Relaxed crystal structures

KAuHg3 (Cmcm), relaxed in r2SCAN:
{"group": "Cmcm", "cell": {"a": 6.869, "b": 12.182, "c": 6.749}, "sites": [["K", "4c", 0, 0.2408, 0.25], ["Au", "4c", 0, 0.642, 0.25], ["Hg", "4c", 0, 0.8665, 0.25], ["Hg", "8e", 0.2709, 0, 0]]}

KAuBr3 (Pm-3m), relaxed in r2SCAN:
{"group": "Pm-3m", "cell": {"a": 5.344}, "sites": [["K", "1a", 0, 0, 0], ["Au", "1b", 0.5, 0.5, 0.5], ["Br", "3c", 0, 0.5, 0.5]]}

LaAuAl3 (I4mm), relaxed in r2SCAN:
{"group": "I4mm", "cell": {"a": 4.367, "c": 10.931}, "sites": [["La", "2a", 0, 0, 0], ["Au", "2a", 0, 0, 0.3607], ["Al", "2a", 0, 0, 0.5903], ["Al", "4b", 0, 0.5, 0.2386]]}

CsAuCl3 (Pm-3m), relaxed in r2SCAN:
{"group": "Pm-3m", "cell": {"a": 5.144}, "sites": [["Cs", "1a", 0, 0, 0], ["Au", "1b", 0.5, 0.5, 0.5], ["Cl", "3c", 0, 0.5, 0.5]]}
